Relaxed structures from a DFT study of atomic O adsorbed on bare Au(111)

They can include metastable forms and reference structures, such as a clean host or a free molecule. Learned potentials proposed many of the starting structures, and made any amorphous part.

A slab (Au64O), relaxed in rev-vdW-DF2 with the first 32 atoms held:
65
Lattice="11.688 0 0 -5.844 10.1221 0 0 0 24.1872" pbc="T T F"
Au 0 1.687 5.039
Au 2.922 1.687 5.039
Au 5.844 1.687 5.039
Au 8.766 1.687 5.039
Au -1.461 4.218 5.039
Au 1.461 4.218 5.039
Au 4.383 4.218 5.039
Au 7.305 4.218 5.039
Au -2.922 6.748 5.039
Au 0 6.748 5.039
Au 2.922 6.748 5.039
Au 5.844 6.748 5.039
Au -4.383 9.279 5.039
Au -1.461 9.279 5.039
Au 1.461 9.279 5.039
Au 4.383 9.279 5.039
Au 1.461 0.844 7.424
Au 4.383 0.844 7.424
Au 7.304 0.844 7.424
Au 10.227 0.844 7.424
Au 0 3.374 7.424
Au 2.922 3.374 7.424
Au 5.844 3.374 7.424
Au 8.766 3.374 7.424
Au -1.461 5.905 7.424
Au 1.461 5.905 7.424
Au 4.383 5.905 7.424
Au 7.304 5.905 7.424
Au -2.922 8.435 7.424
Au 0 8.435 7.424
Au 2.922 8.435 7.424
Au 5.844 8.435 7.424
Au 2.886 0.007 9.831
Au 5.789 0.017 9.816
Au 8.73 0.029 9.767
Au 11.668 0.012 9.816
Au 1.42 2.548 9.779
Au 7.28 2.545 9.769
Au 10.184 2.548 9.767
Au 4.351 2.552 9.784
Au -0.045 5.081 9.776
Au 2.881 5.085 9.79
Au 5.809 5.079 9.784
Au 8.723 5.099 9.816
Au -1.514 7.622 9.828
Au 1.422 7.621 9.776
Au 4.348 7.619 9.779
Au 7.282 7.619 9.832
Au 2.87 1.779 12.144
Au 5.738 6.749 12.144
Au -0.012 6.755 12.136
Au 8.711 1.718 12.21
Au -0.089 1.758 12.194
Au 5.825 1.765 12.179
Au -1.49 4.203 12.189
Au 7.229 4.194 12.18
Au 1.404 4.252 12.204
Au 4.314 4.258 12.199
Au -3.001 6.589 12.242
Au 2.864 6.78 12.204
Au 1.458 9.311 12.188
Au 4.276 9.319 12.194
Au -1.364 9.425 12.238
Au -4.603 9.405 12.257
O -2.968 8.461 13.277

A slab (Au64O), relaxed in vdW-DF2 with the first 32 atoms held:
65
Lattice="12.3119 0 0 -6.1559 10.6624 0 0 0 25.4784" pbc="T T F"
Au 0 1.777 5.308
Au 3.078 1.777 5.308
Au 6.156 1.777 5.308
Au 9.234 1.777 5.308
Au -1.539 4.443 5.308
Au 1.539 4.443 5.308
Au 4.617 4.443 5.308
Au 7.694 4.443 5.308
Au -3.078 7.109 5.308
Au 0 7.109 5.308
Au 3.078 7.109 5.308
Au 6.156 7.109 5.308
Au -4.617 9.774 5.308
Au -1.539 9.774 5.308
Au 1.539 9.774 5.308
Au 4.617 9.774 5.308
Au 1.539 0.889 7.821
Au 4.617 0.889 7.821
Au 7.694 0.889 7.821
Au 10.773 0.889 7.821
Au 0 3.554 7.821
Au 3.078 3.554 7.821
Au 6.156 3.554 7.821
Au 9.234 3.554 7.821
Au -1.539 6.22 7.821
Au 1.539 6.22 7.821
Au 4.617 6.22 7.821
Au 7.694 6.22 7.821
Au -3.078 8.886 7.821
Au 0 8.886 7.821
Au 3.078 8.886 7.821
Au 6.156 8.886 7.821
Au 9.202 0.035 10.277
Au 1.49 2.676 10.281
Au 4.595 2.678 10.296
Au 7.68 2.675 10.28
Au 10.726 2.676 10.277
Au -0.054 5.341 10.277
Au 6.134 5.345 10.296
Au 3.037 5.355 10.294
Au 1.504 8.039 10.277
Au 4.584 8.034 10.281
Au 6.077 0.002 10.354
Au 9.192 5.398 10.354
Au -4.628 8.031 10.367
Au -1.593 8.028 10.378
Au -6.141 10.654 10.362
Au -3.114 10.655 10.366
Au 3.01 1.924 12.768
Au 6.167 1.854 12.842
Au 7.635 4.393 12.844
Au 4.551 4.48 12.835
Au 0.057 7.076 12.753
Au 5.995 7.095 12.768
Au -0.115 1.85 12.879
Au 9.185 1.805 12.901
Au -1.562 4.428 12.865
Au 1.478 4.465 12.88
Au 3.028 7.15 12.88
Au 1.54 9.802 12.864
Au 4.496 9.837 12.879
Au -3.202 6.881 12.98
Au -4.907 9.941 13.032
Au -1.406 9.993 12.976
O -3.124 8.911 13.812

A slab (Au64O), relaxed in RPBE with the first 32 atoms held:
65
Lattice="11.8724 0 0 -5.9362 10.2818 0 0 0 24.5688" pbc="T T F"
Au 0 1.714 5.119
Au 2.968 1.714 5.119
Au 5.936 1.714 5.119
Au 8.904 1.714 5.119
Au -1.484 4.284 5.119
Au 1.484 4.284 5.119
Au 4.452 4.284 5.119
Au 7.42 4.284 5.119
Au -2.968 6.855 5.119
Au 0 6.855 5.119
Au 2.968 6.855 5.119
Au 5.936 6.855 5.119
Au -4.452 9.425 5.119
Au -1.484 9.425 5.119
Au 1.484 9.425 5.119
Au 4.452 9.425 5.119
Au 1.484 0.857 7.542
Au 4.452 0.857 7.542
Au 7.42 0.857 7.542
Au 10.389 0.857 7.542
Au 0 3.427 7.542
Au 2.968 3.427 7.542
Au 5.936 3.427 7.542
Au 8.904 3.427 7.542
Au -1.484 5.998 7.542
Au 1.484 5.998 7.542
Au 4.452 5.998 7.542
Au 7.42 5.998 7.542
Au -2.968 8.568 7.542
Au 0 8.568 7.542
Au 2.968 8.568 7.542
Au 5.936 8.568 7.542
Au 8.864 0.033 9.914
Au 1.437 2.59 9.925
Au 4.417 2.594 9.932
Au 7.392 2.587 9.917
Au 10.34 2.59 9.914
Au -0.052 5.163 9.922
Au 2.922 5.168 9.937
Au 5.898 5.161 9.932
Au 1.44 7.746 9.922
Au 4.413 7.743 9.925
Au 2.928 0.008 9.984
Au 5.867 0.016 9.976
Au 11.857 0.009 9.976
Au 8.855 5.192 9.976
Au -1.543 7.745 9.981
Au 7.394 7.742 9.985
Au 2.907 1.826 12.324
Au -0.003 6.857 12.312
Au 5.808 6.852 12.324
Au 8.841 1.75 12.399
Au -0.1 1.788 12.381
Au 5.911 1.796 12.365
Au -1.522 4.274 12.375
Au 1.417 4.321 12.392
Au 4.375 4.329 12.384
Au 7.337 4.264 12.366
Au 2.903 6.894 12.392
Au 1.473 9.463 12.374
Au 4.337 9.474 12.381
Au -3.06 6.695 12.454
Au -4.683 9.558 12.47
Au -1.393 9.583 12.45
O -3.022 8.598 13.483
